Relaxed structures from a DFT study of the recoil ejection of Si from the surface of bare Si(111), with adatoms and rest atoms (2×2)

They can include metastable forms, forms that only their symmetry keeps from distorting, and reference structures, such as a clean host or a free molecule. Many lattices were held, and may come from another functional. Learned potentials proposed many of the starting structures, and made any amorphous part.

A slab (12 H and 75 Si atoms), relaxed in r2SCAN with the first 36 atoms held:
87
Lattice="13.3149 0 0 -6.6574 11.531 0 0 0 23.7" pbc="T T F"
H 2.221 0.004 2
H 8.894 0.004 2.002
H 5.543 1.939 2.002
H 12.199 1.91 2.002
H 2.237 3.848 2.002
H 8.879 3.847 2
H -1.115 5.782 2.002
H 5.541 5.754 2.002
H -4.421 7.691 2.002
H 2.221 7.691 2
H -1.116 9.598 2.002
H 5.543 9.626 2.002
Si 2.219 0 3.497
Si 8.877 0 3.497
Si -1.11 1.922 3.497
Si 5.548 1.922 3.497
Si 2.219 3.844 3.497
Si 8.877 3.844 3.497
Si -1.11 5.766 3.497
Si 5.548 5.766 3.497
Si -4.438 7.687 3.497
Si 2.219 7.687 3.497
Si -1.11 9.609 3.497
Si 5.548 9.609 3.497
Si 0 0 4.282
Si 6.657 0 4.282
Si 3.329 1.922 4.282
Si 9.986 1.922 4.282
Si 0 3.844 4.282
Si 6.657 3.844 4.282
Si -3.329 5.766 4.282
Si 3.329 5.766 4.282
Si 0 7.687 4.282
Si 6.657 7.687 4.282
Si -3.329 9.609 4.282
Si 3.329 9.609 4.282
Si 0.071 0.001 6.626
Si 3.294 1.863 6.626
Si 9.952 1.984 6.626
Si 6.729 3.845 6.625
Si 9.952 5.706 6.626
Si 3.294 5.827 6.626
Si 0.071 7.688 6.626
Si 3.294 9.549 6.626
Si -3.364 9.671 6.626
Si 6.658 0.001 6.666
Si 0.001 3.845 6.666
Si 6.658 7.688 6.666
Si 11.096 0.001 7.066
Si 4.44 3.845 7.066
Si -2.218 7.689 7.066
Si 4.454 0.001 7.516
Si 1.102 1.936 7.516
Si 7.76 1.909 7.516
Si -2.203 3.845 7.516
Si 1.103 5.753 7.516
Si 7.76 5.78 7.516
Si 4.454 7.688 7.517
Si 1.102 9.623 7.516
Si 7.76 9.597 7.516
Si 11.097 0 9.334
Si 4.436 3.845 9.334
Si -2.219 7.688 9.334
Si 4.296 0.001 9.92
Si 1.181 1.8 9.921
Si 7.838 2.046 9.92
Si 10.954 3.845 9.92
Si 7.838 5.643 9.92
Si 1.181 5.89 9.921
Si 4.296 7.688 9.921
Si 1.182 9.486 9.92
Si -5.476 9.733 9.921
Si 8.985 0 10.446
Si 12.151 1.829 10.447
Si 5.494 2.016 10.447
Si 2.327 3.844 10.447
Si 5.494 5.672 10.447
Si -1.163 5.86 10.447
Si -4.33 7.688 10.447
Si -1.163 9.516 10.447
Si 5.494 9.703 10.447
Si 2.219 0.001 11.028
Si 8.877 3.844 11.027
Si 2.219 7.688 11.03
Si 11.095 0.001 11.728
Si 4.44 3.844 11.729
Si -2.219 7.688 11.728
